Relaxed crystal structures

AgTaS3 (Cmcm), relaxed in r2SCANh:
{"group": "Cmcm", "cell": {"a": 3.386, "b": 14.164, "c": 7.756}, "sites": [["Ag", "4a", 0, 0, 0], ["Ta", "4c", 0, 0.7374, 0.25], ["S", "4c", 0, 0.1045, 0.25], ["S", "8f", 0, 0.3261, 0.0707]]}

AgAlS2 (P3m1), relaxed in r2SCANh:
{"group": "P3m1", "cell": {"a": 3.513, "c": 6.85}, "sites": [["Al", "1a", 0, 0, 0], ["S", "1b", "1/3", "2/3", 0.1806], ["S", "1c", "2/3", "1/3", 0.7968], ["Ag", "1b", "1/3", "2/3", 0.5348]]}

AgCuB2S4 (I-4), relaxed in r2SCANh:
{"group": "I-4", "cell": {"a": 5.239, "c": 8.822}, "sites": [["Ag", "2a", 0, 0, 0], ["Cu", "2c", 0, 0.5, 0.25], ["B", "2b", 0, 0, 0.5], ["B", "2d", 0, 0.5, 0.75], ["S", "8g", 0.3232, 0.261, 0.131]]}

AgBSeS (I212121), relaxed in r2SCANh:
{"group": "I2_12_12_1", "cell": {"a": 5.838, "b": 5.461, "c": 8.77}, "sites": [["Ag", "4c", 0, 0.25, 0.3511], ["B", "4c", 0, 0.25, 0.8673], ["S", "4a", 0.3471, 0, 0.25], ["Se", "4b", 0.25, 0.4259, 0]]}

AgCuS (Cmcm), relaxed in r2SCANh:
{"group": "Cmcm", "cell": {"a": 3.961, "b": 6.75, "c": 8.282}, "sites": [["Ag", "4a", 0, 0, 0], ["Cu", "4c", 0, 0.47, 0.25], ["S", "4c", 0, 0.8087, 0.25]]}

AgZn2BS4 (I-42m), relaxed in r2SCANh:
{"group": "I-42m", "cell": {"a": 5.457, "c": 9.603}, "sites": [["B", "2a", 0, 0, 0], ["Ag", "2b", 0, 0, 0.5], ["Zn", "4d", 0, 0.5, 0.25], ["S", "8i", 0.204, 0.204, 0.1175]]}

AgZn2BS4 (P-42m), relaxed in r2SCANh:
{"group": "P-42m", "cell": {"a": 5.397, "c": 4.952}, "sites": [["B", "1a", 0, 0, 0], ["Ag", "1d", 0.5, 0.5, 0], ["Zn", "2f", 0.5, 0, 0.5], ["S", "4n", 0.211, 0.211, 0.2264]]}

AgZn2BS4 (I-4), relaxed in r2SCANh:
{"group": "I-4", "cell": {"a": 5.207, "c": 10.622}, "sites": [["Ag", "2a", 0, 0, 0], ["Zn", "2b", 0, 0, 0.5], ["Zn", "2c", 0, 0.5, 0.25], ["B", "2d", 0, 0.5, 0.75], ["S", "8g", 0.2975, 0.2283, 0.1435]]}

AgZnBS3 (C2221), relaxed in r2SCANh:
{"group": "C222_1", "cell": {"a": 13.963, "b": 5.765, "c": 5.141}, "sites": [["Ag", "4a", 0.9212, 0, 0], ["B", "4a", 0.5768, 0, 0], ["Zn", "4a", 0.2545, 0, 0], ["S", "4b", 0, 0.3271, 0.25], ["S", "8c", 0.1586, 0.7112, 0.1909]]}

AgCuSiS3 (Cc), relaxed in r2SCANh:
{"group": "Cc", "cell": {"a": 6.486, "b": 11.733, "c": 6.22, "beta": 103.39}, "sites": [["Si", "4a", 0.375, 0.0839, 0.125], ["Ag", "4a", 0.3892, 0.4106, 0.1109], ["Cu", "4a", 0.4034, 0.7561, 0.1646], ["S", "4a", 0.0482, 0.0991, 0.038], ["S", "4a", 0.9836, 0.4257, 0.9911], ["S", "4a", 0.0424, 0.7204, 0.0315]]}

AgCdBS3 (C2221), relaxed in r2SCANh:
{"group": "C222_1", "cell": {"a": 14.657, "b": 5.94, "c": 5.216}, "sites": [["Ag", "4a", 0.9295, 0, 0], ["B", "4a", 0.5717, 0, 0], ["Cd", "4a", 0.2609, 0, 0], ["S", "4b", 0, 0.3317, 0.25], ["S", "8c", 0.1465, 0.7163, 0.1806]]}

AgZn3BS5 (P1), relaxed in r2SCANh:
{"group": "P1", "cell": {"a": 8.129, "b": 6.536, "c": 5.336, "alpha": 66.16, "beta": 90.11, "gamma": 49.56}, "sites": [["Ag", "1a", 0, 0, 0], ["B", "1a", 0.1876, 0.4216, 0.7923], ["Zn", "1a", 0.3738, 0.8381, 0.561], ["Zn", "1a", 0.5754, 0.225, 0.3935], ["Zn", "1a", 0.7885, 0.6429, 0.1821], ["S", "1a", 0.0908, 0.2761, 0.0857], ["S", "1a", 0.3013, 0.5663, 0.9081], ["S", "1a", 0.4432, 0.0695, 0.7447], ["S", "1a", 0.6742, 0.4444, 0.5002], ["S", "1a", 0.9205, 0.7704, 0.4199]]}

AgCuSiS3 (Cc), relaxed in r2SCANh:
{"group": "Cc", "cell": {"a": 11.312, "b": 6.668, "c": 6.148, "beta": 89.95}, "sites": [["Si", "4a", 0, 0.1605, 0.5], ["Ag", "4a", 0.1619, 0.3475, 1.0183], ["Cu", "4a", 0.8477, 0.3494, 0.0334], ["S", "4a", -0.0162, 0.1413, 0.8626], ["S", "4a", 0.1643, 0.2824, 0.427], ["S", "4a", 0.8543, 0.3303, 0.4012]]}

AgCuSiS3 (P21), relaxed in r2SCANh:
{"group": "P2_1", "cell": {"a": 6.593, "b": 6.155, "c": 6.553, "beta": 119.26}, "sites": [["Si", "2a", 0.1677, 0.5, 0.1588], ["Ag", "2a", 0.1868, 0.0207, 0.5138], ["Cu", "2a", 0.4865, 0.0321, 0.1739], ["S", "2a", 0.1528, 0.8633, 0.126], ["S", "2a", 0.1899, 0.4318, 0.4801], ["S", "2a", 0.4501, 0.3975, 0.1223]]}

AgCuSiS3 (Cc), relaxed in r2SCANh:
{"group": "Cc", "cell": {"a": 6.549, "b": 11.573, "c": 6.506, "beta": 110.65}, "sites": [["Si", "4a", 0.375, 0.0794, 0.125], ["Cu", "4a", 0.3971, 0.4083, 0.1534], ["Ag", "4a", 0.4132, 0.751, 0.143], ["S", "4a", 0.0363, 0.065, 0.0254], ["S", "4a", 0.0191, 0.4378, 0.9914], ["S", "4a", 0.9961, 0.734, 0.0546]]}
